Relaxed point defects in Ga7AlO12 (P-1)

Each is one defect in a periodic cell, named by the atoms that it adds and removes. Nearby atoms may have rearranged, and its site needn't be the most stable one. Unless it was free, the lattice is the bulk crystal's, which may come from another functional.

One interstitial F atom (Al6FGa42O72, charge -1), loosely relaxed in r2SCAN:
121
Lattice="-5.3663 1.8145 7.8772 -6.663 5.2165 -7.8956 -10.4101 -6.9908 -0.017" pbc="T T T"
O -16.187 -2.421 -6.878
Al -12.504 0.071 -6.259
Ga -10.564 2.667 -6.285
O -13.691 1.676 -6.188
F -7.869 3.368 -6.208
O -14.113 -0.822 -5.733
Ga -15.427 0.769 -5.646
Ga -7.053 5.057 -5.59
O -9.317 2.008 -5.115
O -14.578 -3.685 -4.991
O -11.689 3.375 -5.018
O -16.857 -0.296 -4.913
O -12.084 0.602 -4.505
Ga -14.025 -2.054 -4.338
Ga -5.61 2.24 -4.254
Ga -13.074 2.256 -4.287
O -6.862 3.908 -4.07
O -14.774 1.348 -3.772
Ga -10.434 0.425 -3.694
O -7.288 1.319 -3.715
Ga -18.037 0.297 -3.637
Ga -8.576 2.956 -3.58
O -12.419 -2.312 -3.488
O -9.494 4.664 -3.452
O -15.19 -1.48 -3.037
O -7.67 -1.52 -2.958
O -9.951 1.904 -2.709
Ga -14.626 0.128 -2.365
O -12.768 2.785 -2.446
O -5.282 2.754 -2.399
Ga -16.644 -2.53 -2.301
Ga -9.173 -2.517 -2.296
Ga -7.116 0.102 -2.311
O -17.934 -0.892 -2.2
O -10.425 -0.876 -2.224
O -10.89 -3.404 -1.768
Ga -14.045 -4.452 -1.651
Al -12.053 -1.788 -1.723
O -7.967 3.592 -1.703
Al -9.158 5.174 -1.655
O -20.477 -0.173 -1.606
O -13.003 -0.171 -1.575
Ga -11.178 2.576 -1.553
O -5.488 -0.219 -1.537
O -15.793 0.723 -1.076
O -13.475 -2.811 -1.033
O -8.261 0.675 -0.999
O -10.579 4.2 -0.935
O -13.275 5.075 -0.671
O -16.282 -1.999 -0.477
Ga -10.735 -4.646 -0.373
O -8.829 -2.022 -0.443
Ga -15.278 2.351 -0.4
Ga -17.249 -0.319 -0.34
Ga -9.777 -0.315 -0.344
Ga -2.245 -0.347 -0.287
Ga -7.814 2.329 -0.35
O -11.015 1.342 -0.156
O -18.48 1.353 -0.215
O -3.52 1.35 -0.211
O -18.939 -1.279 0.133
O -11.473 -1.275 0.126
O -3.929 -1.332 0.187
Ga -20.178 0.411 0.232
Ga -14.641 -2.286 0.286
Ga -7.186 -2.294 0.323
Ga -12.704 0.381 0.272
Ga -5.197 0.387 0.276
O -9.095 -4.923 0.402
O -13.659 2.087 0.426
O -6.169 2.066 0.418
Ga -11.791 4.751 0.394
O -11.914 -4.05 0.907
O -16.489 2.875 0.877
O -14.153 -0.665 0.987
O -6.651 -0.67 1.004
O -8.979 2.864 0.966
O -9.468 0.227 1.52
O -16.943 0.252 1.498
O -1.955 0.4 1.482
Al -13.319 -5.064 1.597
Ga -11.321 -2.45 1.57
Ga -8.42 4.51 1.576
O -14.504 -3.513 1.684
Al -10.402 1.859 1.653
O -11.552 3.401 1.724
O -4.528 0.971 2.128
O -12.021 0.925 2.159
Ga -15.341 -0.131 2.292
Ga -7.83 -0.076 2.283
Ga -13.305 2.531 2.286
Ga -5.821 2.584 2.25
O -17.182 -2.709 2.352
O -9.701 -2.742 2.383
O -12.461 -1.871 2.892
O -7.275 1.536 2.967
O -14.642 1.354 3.054
O -12.968 -4.621 3.398
O -10.049 2.345 3.436
Ga -4.39 -0.244 3.532
Ga -13.896 -2.943 3.624
Ga -11.911 -0.259 3.582
O -15.157 -1.332 3.705
O -7.692 -1.302 3.691
O -15.601 -3.861 4.109
Ga -16.861 -2.205 4.212
Ga -9.385 -2.219 4.224
Ga -8.446 2.1 4.271
O -10.311 -0.529 4.432
O -5.6 0.337 4.769
O -10.822 -3.291 4.94
O -7.89 3.729 4.924
O -13.581 -2.414 5.467
Ga -7.039 -0.715 5.508
Ga -5.043 1.9 5.542
O -8.346 0.897 5.674
O -8.767 -1.625 6.116
Al -9.933 -0.031 6.206
Ga -11.94 -2.654 6.253
O -16.614 -4.44 6.788
O -11.359 -1.028 6.903

One interstitial F atom (Al6FGa42O72, charge +1), loosely relaxed in r2SCAN:
121
Lattice="-5.3663 1.8145 7.8772 -6.663 5.2165 -7.8956 -10.4101 -6.9908 -0.017" pbc="T T T"
O -11.109 1.181 -7.001
Al -12.543 0.249 -6.304
Ga -10.493 2.762 -6.318
O -14.03 -0.841 -5.789
Ga -17.393 -1.861 -5.617
Ga -15.41 0.83 -5.643
O -8.879 2.454 -5.513
O -14.54 -3.65 -4.998
O -11.639 3.351 -5.008
O -16.83 -0.248 -4.936
O -12.147 0.604 -4.512
Ga -13.94 -2.027 -4.348
Ga -5.597 2.249 -4.297
Ga -13.068 2.302 -4.261
O -6.85 3.896 -4.201
O -7.308 1.334 -3.777
O -14.766 1.375 -3.785
Ga -18.018 0.349 -3.671
Ga -8.563 2.976 -3.67
Ga -10.567 0.285 -3.623
O -9.486 4.679 -3.483
O -12.371 -2.317 -3.434
O -15.166 -1.46 -3.105
O -7.711 -1.479 -3.02
O -10.004 1.911 -2.956
O -2.521 1.915 -2.908
Ga -16.611 -2.536 -2.393
Ga -14.613 0.138 -2.384
Ga -7.144 0.136 -2.352
O -12.756 2.803 -2.422
O -5.276 2.756 -2.447
O -17.928 -0.892 -2.284
Ga -9.12 -2.533 -2.237
O -10.435 -0.898 -2.177
O -7.946 3.592 -1.779
O -10.874 -3.411 -1.678
Al -9.142 5.178 -1.726
Ga -14.067 -4.438 -1.626
Al -12.066 -1.796 -1.649
O -20.46 -0.17 -1.599
O -12.998 -0.169 -1.576
O -5.507 -0.174 -1.581
Ga -11.113 2.547 -1.638
O -15.792 0.741 -1.1
O -8.297 0.731 -1.052
O -13.488 -2.813 -0.984
O -6.001 -2.803 -1.002
O -10.542 4.183 -1.002
O -16.265 -1.971 -0.604
Ga -17.263 -0.324 -0.521
O -13.353 5.017 -0.465
O -8.805 -1.986 -0.429
Ga -15.287 2.369 -0.388
Ga -7.772 2.358 -0.386
Ga -10.721 -4.676 -0.318
Ga -9.763 -0.299 -0.318
Ga -2.272 -0.326 -0.305
O -18.429 1.365 -0.233
O -10.99 1.363 -0.194
O -3.496 1.359 -0.177
O -3.978 -1.264 0.146
O -18.919 -1.247 0.071
O -11.477 -1.263 0.157
Ga -20.153 0.417 0.232
Ga -5.197 0.394 0.244
Ga -14.698 -2.269 0.304
Ga -7.153 -2.234 0.314
Ga -12.708 0.401 0.263
Ga -11.722 4.722 0.31
O -9.071 -4.94 0.43
O -13.66 2.081 0.4
O -6.139 2.094 0.418
O -8.95 2.905 0.93
O -11.897 -4.099 0.966
O -14.171 -0.648 0.996
O -6.643 -0.621 1.016
O -11.174 6.344 0.997
F -16.749 0.639 1.358
O -1.955 0.245 1.53
O -9.45 0.27 1.518
Ga -8.484 4.565 1.518
Al -13.298 -5.116 1.622
Ga -11.342 -2.454 1.587
Al -10.389 1.891 1.619
O -14.521 -3.496 1.713
O -7.036 -3.492 1.69
O -11.564 3.481 1.693
O -16.869 -1.43 1.875
O -12.024 0.975 2.138
O -4.506 0.95 2.156
Ga -13.322 2.562 2.242
Ga -7.823 -0.039 2.303
Ga -5.724 2.494 2.275
O -17.203 -2.76 2.45
O -9.699 -2.702 2.374
Ga -15.272 -0.22 2.389
O -12.469 -1.847 2.907
O -14.785 1.467 2.96
O -7.252 1.587 2.976
O -12.967 -4.627 3.401
O -10.025 2.382 3.393
Ga -4.42 -0.262 3.576
Ga -11.893 -0.223 3.565
Ga -13.868 -2.942 3.661
O -7.665 -1.268 3.703
O -15.109 -1.341 3.842
O -15.594 -3.86 4.137
Ga -9.367 -2.176 4.217
Ga -8.449 2.115 4.281
Ga -16.81 -2.218 4.406
O -10.293 -0.482 4.416
O -10.802 -3.258 4.921
O -5.605 0.327 4.85
O -13.562 -2.438 5.515
Ga -7.041 -0.718 5.596
Ga -5.023 1.913 5.564
O -8.313 0.913 5.693
O -8.767 -1.601 6.121
Ga -11.904 -2.634 6.248
Al -9.942 0.006 6.194
O -16.594 -4.466 6.831

One interstitial F atom (Al6FGa42O72, charge +3), loosely relaxed in r2SCAN:
121
Lattice="-5.3663 1.8145 7.8772 -6.663 5.2165 -7.8956 -10.4101 -6.9908 -0.017" pbc="T T T"
O -11.118 1.069 -6.878
O -5.856 4.548 -6.843
Ga -10.706 2.747 -6.328
Al -12.524 0.034 -6.198
O -13.675 1.65 -6.142
O -14.136 -0.862 -5.717
Ga -17.459 -1.89 -5.561
Ga -15.418 0.748 -5.609
F -9.09 2.493 -5.264
O -14.583 -3.688 -4.988
O -16.867 -0.293 -4.887
O -9.388 -0.231 -4.922
O -11.656 3.336 -4.92
O -12.148 0.533 -4.432
Ga -14.012 -2.071 -4.301
Ga -13.095 2.213 -4.26
Ga -5.574 2.255 -4.193
O -6.892 3.85 -4.155
O -14.792 1.33 -3.734
O -7.327 1.336 -3.691
Ga -18.021 0.3 -3.583
Ga -10.555 0.298 -3.567
O -12.416 -2.346 -3.442
Ga -8.53 3.009 -3.425
O -9.46 4.697 -3.409
O -15.174 -1.485 -3.002
O -9.998 1.913 -2.874
O -2.522 1.887 -2.876
O -12.797 2.745 -2.418
O -5.289 2.771 -2.368
Ga -9.148 -2.56 -2.284
Ga -14.581 0.119 -2.329
Ga -7.134 0.087 -2.277
Ga -16.598 -2.508 -2.245
O -17.89 -0.903 -2.158
O -10.418 -0.928 -2.171
O -10.876 -3.455 -1.737
Al -12.042 -1.865 -1.688
O -7.912 3.591 -1.672
Ga -14.05 -4.42 -1.61
Ga -11.172 2.524 -1.606
Al -9.104 5.209 -1.643
O -20.465 -0.177 -1.543
O -12.953 -0.2 -1.535
O -5.493 -0.206 -1.534
O -15.751 0.671 -1.011
O -8.305 0.718 -1.017
O -10.477 4.128 -0.986
O -13.464 -2.813 -0.947
O -8.775 -2.039 -0.459
O -13.148 4.696 -0.474
Ga -10.718 -4.699 -0.351
O -16.27 -2.012 -0.403
Ga -15.528 2.352 -0.448
Ga -9.704 -0.373 -0.304
Ga -17.241 -0.348 -0.279
Ga -2.388 -0.173 -0.327
Ga -7.813 2.336 -0.295
O -18.44 1.349 -0.175
O -3.548 1.364 -0.153
O -11.045 1.35 -0.143
O -11.402 -1.367 0.166
O -18.954 -1.288 0.177
O -3.959 -1.301 0.159
Ga -12.535 0.172 0.299
Ga -20.158 0.415 0.28
Ga -5.254 0.392 0.304
O -9.081 -4.947 0.431
Ga -14.632 -2.266 0.372
Ga -7.173 -2.339 0.36
O -13.736 2.513 0.399
O -13.959 3.967 0.428
O -6.187 2.051 0.481
Ga -11.404 4.678 0.453
O -11.906 -4.181 0.957
O -6.646 -0.707 1.035
O -14.124 -0.575 1.002
O -9.002 2.899 0.995
O -16.934 0.241 1.547
O -9.455 0.231 1.524
O -2.012 0.17 1.537
Ga -11.322 -2.572 1.611
Ga -8.354 4.516 1.631
Al -13.326 -5.135 1.686
O -14.49 -3.527 1.74
Al -10.358 1.847 1.679
O -11.607 3.432 1.79
O -12.039 0.913 2.143
O -4.538 0.937 2.195
Ga -15.315 -0.072 2.333
Ga -7.822 -0.083 2.302
Ga -5.811 2.563 2.31
O -9.682 -2.763 2.387
O -17.152 -2.733 2.412
Ga -13.178 2.437 2.463
O -12.456 -1.892 2.881
O -7.261 1.501 3.039
O -12.956 -4.656 3.448
O -10.061 2.335 3.467
Ga -13.889 -2.96 3.631
Ga -11.897 -0.308 3.604
Ga -4.39 -0.258 3.623
O -15.14 -1.292 3.721
O -7.696 -1.324 3.696
O -15.592 -3.865 4.159
Ga -9.398 -2.235 4.213
Ga -16.845 -2.224 4.256
Ga -8.444 2.091 4.313
O -10.288 -0.507 4.429
O -13.089 0.34 4.837
O -5.579 0.276 4.939
O -10.804 -3.291 4.988
O -13.57 -2.427 5.467
Ga -7.074 -0.773 5.458
Ga -5.011 1.908 5.573
O -8.268 0.871 5.761
O -8.784 -1.607 6.116
Al -9.961 -0.031 6.209
Ga -11.96 -2.681 6.283
O -11.343 -1.054 6.926
O -6.186 2.448 6.888

One interstitial F atom (Al6FGa42O72, atomic moments summing to 0.9 μB), loosely relaxed in r2SCAN:
121
Lattice="-5.3663 1.8145 7.8772 -6.663 5.2165 -7.8956 -10.4101 -6.9908 -0.017" pbc="T T T"
O -16.212 -2.448 -6.868
Al -12.515 0.055 -6.26
Ga -10.673 2.692 -6.347
O -13.684 1.671 -6.185
F -7.946 3.331 -6.217
O -14.125 -0.832 -5.737
Ga -17.461 -1.921 -5.598
Ga -15.429 0.768 -5.642
O -9.197 2.164 -5.256
O -14.57 -3.68 -4.99
O -11.677 3.36 -4.995
O -16.856 -0.296 -4.905
O -9.357 -0.328 -4.857
O -12.116 0.59 -4.5
Ga -14.018 -2.052 -4.332
Ga -5.593 2.247 -4.254
Ga -13.091 2.254 -4.274
O -6.858 3.903 -4.086
O -14.781 1.344 -3.767
O -7.302 1.33 -3.738
Ga -18.036 0.298 -3.629
Ga -10.551 0.299 -3.594
O -12.412 -2.303 -3.475
Ga -8.531 2.975 -3.519
O -9.483 4.657 -3.448
O -15.187 -1.484 -3.032
O -7.712 -1.494 -3.01
O -9.996 1.9 -2.862
Ga -14.626 0.124 -2.36
O -12.771 2.778 -2.437
O -5.288 2.755 -2.399
Ga -16.629 -2.524 -2.288
Ga -9.164 -2.538 -2.288
Ga -7.133 0.105 -2.323
O -17.929 -0.9 -2.197
O -10.439 -0.91 -2.185
O -10.887 -3.412 -1.758
Al -12.066 -1.82 -1.691
O -7.959 3.585 -1.695
Al -9.151 5.183 -1.653
Ga -14.049 -4.453 -1.646
O -20.486 -0.18 -1.594
O -12.992 -0.177 -1.582
Ga -11.156 2.564 -1.594
O -5.51 -0.216 -1.547
O -15.785 0.72 -1.065
O -13.487 -2.815 -1.015
O -5.991 -2.843 -0.971
O -8.303 0.705 -1.041
O -10.558 4.177 -0.954
O -13.259 5.087 -0.666
O -16.281 -1.997 -0.462
Ga -10.738 -4.655 -0.366
O -8.816 -2.018 -0.449
Ga -15.266 2.35 -0.402
Ga -17.246 -0.319 -0.33
Ga -9.766 -0.326 -0.316
Ga -2.245 -0.333 -0.304
Ga -7.808 2.324 -0.334
O -18.482 1.35 -0.208
O -10.996 1.344 -0.18
O -3.521 1.344 -0.21
O -18.943 -1.278 0.135
O -11.47 -1.277 0.141
O -3.944 -1.315 0.161
Ga -20.186 0.402 0.242
Ga -14.643 -2.277 0.312
Ga -7.186 -2.3 0.328
Ga -12.692 0.38 0.257
Ga -5.202 0.394 0.266
O -9.099 -4.935 0.409
O -13.649 2.083 0.433
O -6.166 2.065 0.423
Ga -11.766 4.731 0.368
O -11.917 -4.057 0.912
O -16.48 2.861 0.891
O -6.644 -0.675 1.006
O -14.145 -0.648 1.001
O -8.972 2.875 0.971
O -16.945 0.247 1.509
O -9.45 0.232 1.521
O -1.953 0.382 1.481
Al -13.316 -5.073 1.605
Ga -11.322 -2.461 1.578
Al -10.379 1.861 1.649
Ga -8.405 4.518 1.582
O -14.501 -3.516 1.695
O -11.549 3.408 1.716
O -4.524 0.961 2.127
O -12.006 0.917 2.154
Ga -15.329 -0.092 2.295
Ga -7.815 -0.076 2.294
Ga -13.243 2.487 2.283
Ga -5.816 2.584 2.26
O -17.171 -2.705 2.358
O -9.697 -2.742 2.381
O -12.459 -1.878 2.896
O -7.27 1.539 2.972
O -12.969 -4.63 3.406
O -10.051 2.349 3.434
Ga -4.38 -0.241 3.538
Ga -13.893 -2.945 3.623
Ga -11.906 -0.272 3.585
O -15.152 -1.297 3.706
O -7.688 -1.307 3.696
O -15.595 -3.85 4.116
Ga -16.855 -2.198 4.215
Ga -9.385 -2.224 4.226
Ga -8.443 2.11 4.271
O -10.31 -0.532 4.431
O -5.596 0.333 4.768
O -10.817 -3.293 4.947
O -7.895 3.741 4.923
O -13.571 -2.412 5.467
Ga -7.037 -0.714 5.514
Ga -5.047 1.901 5.54
O -8.347 0.901 5.673
O -8.764 -1.617 6.125
Al -9.94 -0.024 6.194
Ga -11.932 -2.661 6.261
O -16.618 -4.436 6.78

One interstitial F atom (Al6FGa42O72, charge +2, atomic moments summing to 0.9 μB), loosely relaxed in r2SCAN:
121
Lattice="-5.3663 1.8145 7.8772 -6.663 5.2165 -7.8956 -10.4101 -6.9908 -0.017" pbc="T T T"
O -11.098 1.132 -6.956
O -5.808 4.53 -6.869
Al -12.549 0.235 -6.257
Ga -10.504 2.751 -6.312
O -14.073 -0.831 -5.763
Ga -17.404 -1.86 -5.613
Ga -15.42 0.83 -5.634
O -8.87 2.489 -5.523
O -14.561 -3.647 -4.977
O -11.64 3.342 -4.997
O -16.832 -0.255 -4.923
O -9.399 -0.248 -4.907
O -12.167 0.607 -4.476
Ga -13.981 -2.015 -4.322
Ga -5.604 2.236 -4.269
Ga -13.077 2.307 -4.248
O -6.86 3.902 -4.189
O -7.306 1.35 -3.766
O -14.782 1.379 -3.761
Ga -18.022 0.35 -3.67
Ga -8.574 2.983 -3.675
Ga -10.58 0.317 -3.603
O -12.383 -2.317 -3.47
O -9.482 4.686 -3.467
O -15.194 -1.456 -3.049
O -10 1.933 -2.939
Ga -16.651 -2.545 -2.408
Ga -7.149 0.127 -2.357
Ga -14.624 0.156 -2.357
O -12.753 2.817 -2.41
O -5.281 2.771 -2.429
Ga -9.127 -2.521 -2.252
O -17.926 -0.883 -2.263
O -10.436 -0.9 -2.193
O -10.871 -3.405 -1.707
Al -12.066 -1.786 -1.667
O -7.933 3.614 -1.744
Al -9.148 5.192 -1.719
Ga -14.056 -4.443 -1.638
O -20.456 -0.153 -1.587
O -12.996 -0.162 -1.586
O -5.515 -0.183 -1.583
Ga -11.111 2.571 -1.624
O -8.3 0.724 -1.054
O -13.481 -2.814 -0.995
O -6.01 -2.816 -0.991
O -15.789 0.756 -1.046
O -10.529 4.201 -0.974
O -16.207 -1.903 -0.596
Ga -17.297 -0.247 -0.535
O -13.362 5.025 -0.468
O -8.809 -1.996 -0.439
Ga -7.767 2.341 -0.383
Ga -15.274 2.4 -0.376
Ga -10.722 -4.667 -0.33
Ga -9.758 -0.306 -0.317
Ga -2.278 -0.322 -0.311
O -3.494 1.347 -0.194
O -18.426 1.369 -0.203
O -10.984 1.364 -0.197
O -11.474 -1.266 0.14
O -3.987 -1.278 0.146
O -18.888 -1.226 0.113
Ga -12.683 0.423 0.242
Ga -5.202 0.38 0.243
Ga -7.165 -2.248 0.325
Ga -20.176 0.435 0.25
Ga -11.743 4.733 0.313
O -9.074 -4.923 0.424
Ga -14.619 -2.292 0.361
O -13.646 2.099 0.4
O -6.129 2.098 0.419
O -8.969 2.867 0.925
O -11.888 -4.098 0.963
O -14.146 -0.62 0.976
O -6.654 -0.63 1.016
O -16.475 -1.826 1.527
O -9.465 0.248 1.526
O -1.955 0.244 1.523
Ga -8.613 4.538 1.493
Al -13.289 -5.127 1.625
Ga -11.326 -2.451 1.577
F -16.854 0.511 1.56
Al -10.398 1.871 1.629
O -14.47 -3.566 1.716
O -7.04 -3.499 1.708
O -11.556 3.494 1.698
O -12.027 0.981 2.139
O -4.503 0.925 2.151
Ga -13.297 2.61 2.232
O -17.225 -2.735 2.28
Ga -7.835 -0.061 2.306
Ga -5.722 2.444 2.284
O -9.7 -2.704 2.386
Ga -15.157 -0.092 2.376
O -12.474 -1.845 2.884
O -7.263 1.57 2.97
O -12.974 -4.647 3.419
O -10.028 2.378 3.398
Ga -13.864 -2.948 3.624
Ga -4.418 -0.272 3.583
Ga -11.884 -0.227 3.557
O -7.667 -1.275 3.719
O -15.16 -1.306 3.751
O -15.623 -3.829 4.107
Ga -9.374 -2.184 4.232
Ga -8.45 2.104 4.279
Ga -16.804 -2.201 4.401
O -10.299 -0.492 4.424
O -13.093 0.336 4.831
O -10.811 -3.268 4.944
O -5.596 0.341 4.852
O -7.892 3.75 4.913
O -13.584 -2.426 5.476
Ga -7.041 -0.71 5.594
Ga -5.02 1.93 5.555
O -8.316 0.913 5.693
O -8.774 -1.595 6.128
Ga -11.931 -2.63 6.247
Al -9.951 0 6.201
O -16.601 -4.451 6.811

One interstitial P atom (Al6Ga42O72P, charge -1), loosely relaxed in r2SCAN:
121
Lattice="-5.3663 1.8145 7.8772 -6.663 5.2165 -7.8956 -10.4101 -6.9908 -0.017" pbc="T T T"
O -5.83 4.533 -6.875
Ga -10.442 2.697 -6.365
Al -12.46 0.046 -6.315
O -14.113 -0.849 -5.78
Ga -15.433 0.787 -5.665
Ga -17.412 -1.873 -5.608
O -8.833 2.483 -5.506
O -11.578 3.357 -5.079
O -16.874 -0.267 -4.934
O -9.36 -0.285 -4.791
O -12.122 0.501 -4.556
Ga -13.08 2.232 -4.507
Ga -13.98 -2.02 -4.337
Ga -5.563 2.262 -4.285
O -6.83 3.905 -4.178
O -14.851 1.296 -3.903
O -7.24 1.34 -3.745
Ga -8.513 3.012 -3.679
Ga -18.013 0.32 -3.622
Ga -10.592 0.311 -3.574
O -12.402 -2.331 -3.458
O -9.488 4.675 -3.438
O -15.173 -1.459 -3.056
O -7.706 -1.489 -2.998
O -9.831 1.875 -2.918
Ga -14.61 0.178 -2.351
O -5.258 2.769 -2.431
Ga -16.592 -2.511 -2.318
Ga -9.155 -2.526 -2.294
Ga -7.154 0.126 -2.33
P -12.76 2.696 -2.343
O -17.902 -0.917 -2.231
O -10.443 -0.905 -2.158
O -10.866 -3.426 -1.748
Al -12.047 -1.886 -1.655
O -13.869 1.81 -1.684
O -7.914 3.577 -1.747
Al -9.085 5.213 -1.681
Ga -14.048 -4.489 -1.641
O -5.512 -0.18 -1.565
O -20.436 -0.15 -1.586
O -13.024 -0.392 -1.51
Ga -10.744 2.512 -1.461
O -15.886 0.674 -1.072
O -13.447 -2.909 -0.961
O -8.295 0.704 -1.008
O -10.423 4.233 -0.903
O -16.264 -2.049 -0.468
O -8.807 -2.027 -0.451
Ga -10.728 -4.655 -0.36
Ga -15.237 2.319 -0.448
Ga -7.737 2.338 -0.361
O -13.367 5.083 -0.407
Ga -17.214 -0.357 -0.306
Ga -9.763 -0.37 -0.266
Ga -2.276 -0.294 -0.272
O -3.485 1.328 -0.179
O -18.462 1.366 -0.213
O -10.942 1.28 -0.101
O -18.901 -1.264 0.136
O -3.979 -1.28 0.137
O -11.447 -1.325 0.175
Ga -12.731 0.386 0.247
Ga -14.621 -2.288 0.309
Ga -7.163 -2.266 0.3
Ga -20.152 0.402 0.258
Ga -5.185 0.363 0.277
Ga -11.728 4.716 0.321
O -9.093 -4.949 0.406
O -6.111 2.065 0.408
O -13.73 1.992 0.643
O -16.424 2.895 0.884
O -8.945 2.859 0.938
O -11.894 -4.136 0.964
O -14.125 -0.689 1.042
O -6.647 -0.653 0.999
O -16.914 0.231 1.516
O -9.447 0.229 1.549
O -7.001 -3.553 1.632
Ga -11.344 -2.494 1.599
O -1.983 0.237 1.567
Ga -8.397 4.506 1.567
Al -13.307 -5.117 1.651
O -14.476 -3.525 1.71
Al -10.377 1.845 1.669
O -11.54 3.469 1.699
O -4.519 0.965 2.148
O -11.984 0.958 2.195
Ga -5.782 2.592 2.248
O -17.165 -2.72 2.349
O -9.704 -2.72 2.345
Ga -7.816 -0.053 2.281
Ga -15.28 -0.026 2.303
Ga -13.277 2.565 2.34
O -12.457 -1.874 2.916
O -19.906 -1.842 2.871
O -7.227 1.55 2.961
O -12.966 -4.637 3.433
O -9.996 2.391 3.404
Ga -4.393 -0.255 3.549
Ga -13.884 -2.925 3.623
O -7.732 -1.263 3.645
Ga -11.903 -0.252 3.58
O -15.144 -1.273 3.709
O -15.584 -3.819 4.116
Ga -16.839 -2.184 4.19
Ga -9.364 -2.193 4.207
Ga -8.4 2.139 4.24
O -10.306 -0.48 4.407
O -5.564 0.392 4.82
O -10.822 -3.258 4.917
O -7.858 3.739 4.941
O -13.575 -2.418 5.475
Ga -4.982 1.967 5.545
Ga -7.11 -0.53 5.579
O -8.329 0.971 5.684
O -8.872 -1.527 6.139
Al -9.968 -0.006 6.187
Ga -11.921 -2.656 6.256
O -16.588 -4.461 6.815
O -11.39 -1.002 6.865

One interstitial P atom (Al6Ga42O72P, charge +1), loosely relaxed in r2SCAN:
121
Lattice="-5.3663 1.8145 7.8772 -6.663 5.2165 -7.8956 -10.4101 -6.9908 -0.017" pbc="T T T"
O -16.221 -2.401 -6.862
O -11.063 1.092 -6.94
Al -12.49 0.034 -6.311
Ga -10.495 2.724 -6.284
O -14.117 -0.851 -5.787
Ga -15.451 0.775 -5.675
Ga -17.427 -1.861 -5.589
O -8.86 2.463 -5.48
O -16.881 -0.252 -4.93
O -9.378 -0.198 -4.927
O -11.621 3.289 -4.921
O -12.118 0.498 -4.593
Ga -13.997 -2.064 -4.376
Ga -13.134 2.175 -4.435
Ga -5.559 2.267 -4.252
O -6.832 3.895 -4.176
O -14.89 1.305 -3.87
O -7.256 1.357 -3.705
Ga -18.029 0.333 -3.629
Ga -10.605 0.362 -3.579
Ga -8.532 3.039 -3.634
O -12.427 -2.349 -3.479
O -9.461 4.722 -3.436
O -15.165 -1.475 -3.087
O -7.745 -1.456 -3.058
O -2.531 1.9 -2.929
O -9.95 1.964 -2.887
O -12.858 1.721 -2.587
Ga -14.542 0.139 -2.423
O -5.264 2.762 -2.411
Ga -16.58 -2.51 -2.323
Ga -9.185 -2.515 -2.32
Ga -7.155 0.111 -2.309
O -17.863 -0.887 -2.226
O -10.46 -0.895 -2.201
O -10.883 -3.427 -1.764
Al -12.06 -1.905 -1.691
O -7.909 3.588 -1.741
Al -9.053 5.286 -1.686
Ga -14.057 -4.503 -1.611
O -20.417 -0.085 -1.602
O -5.526 -0.192 -1.543
P -12.841 2.792 -1.462
O -13.085 -0.424 -1.449
Ga -10.631 2.602 -1.308
O -15.784 0.689 -1.146
O -8.303 0.723 -1.018
O -13.444 -2.919 -0.948
O -10.356 4.358 -0.866
O -16.237 -2.021 -0.482
O -8.8 -2.023 -0.482
Ga -15.518 2.35 -0.504
Ga -10.729 -4.657 -0.373
Ga -7.703 2.34 -0.364
Ga -17.182 -0.344 -0.337
O -13.367 5.125 -0.331
Ga -9.716 -0.384 -0.247
Ga -2.288 -0.281 -0.228
O -3.504 1.307 -0.151
O -18.425 1.385 -0.232
O -13.61 2.146 -0.159
O -10.881 1.206 -0.089
O -18.867 -1.224 0.137
O -11.426 -1.357 0.171
O -4.007 -1.309 0.178
Ga -20.141 0.429 0.249
Ga -14.61 -2.272 0.318
Ga -7.18 -2.294 0.311
Ga -12.619 0.223 0.278
Ga -5.2 0.338 0.314
Ga -11.691 4.797 0.337
O -9.078 -4.916 0.382
O -6.114 2.04 0.442
O -8.976 2.848 0.897
O -11.891 -4.157 0.968
O -6.653 -0.697 1.045
O -14.147 -0.617 1.026
O -16.893 0.256 1.468
Ga -8.397 4.502 1.529
Ga -11.336 -2.532 1.608
O -9.438 0.185 1.616
O -2.005 0.233 1.606
Al -13.321 -5.124 1.673
O -7.021 -3.562 1.658
O -14.49 -3.52 1.715
Al -10.354 1.817 1.67
O -11.605 3.449 1.661
O -12.097 0.988 2.104
O -4.541 0.938 2.194
O -17.192 -2.751 2.348
O -9.676 -2.699 2.337
Ga -15.309 -0.027 2.327
Ga -5.8 2.566 2.279
Ga -7.798 -0.117 2.355
Ga -13.233 2.629 2.416
O -19.927 -1.879 2.835
O -12.474 -1.859 2.877
O -7.246 1.504 3.014
O -12.978 -4.621 3.435
O -10.047 2.365 3.402
Ga -11.931 -0.243 3.548
Ga -13.908 -2.927 3.605
Ga -4.409 -0.273 3.61
O -15.172 -1.275 3.693
O -7.624 -1.352 3.76
O -15.61 -3.84 4.122
Ga -16.872 -2.216 4.192
Ga -9.413 -2.198 4.187
Ga -8.446 2.114 4.26
O -10.322 -0.462 4.375
O -10.853 -3.245 4.916
O -5.567 0.322 4.915
O -13.611 -2.393 5.442
Ga -7.136 -0.559 5.612
Ga -5.001 1.952 5.564
O -8.36 0.919 5.703
O -8.934 -1.586 6.088
Ga -11.988 -2.654 6.235
Al -10.012 -0.007 6.187
O -16.609 -4.461 6.82
O -11.412 -1.015 6.861
